Relaxed crystal structures

ScZrN2 (P4/mmm), relaxed in PBEsol:
{"group": "P4/mmm", "cell": {"a": 3.19, "c": 4.499}, "sites": [["Sc", "1a", 0, 0, 0], ["Zr", "1d", 0.5, 0.5, 0.5], ["N", "1b", 0, 0, 0.5], ["N", "1c", 0.5, 0.5, 0]]}
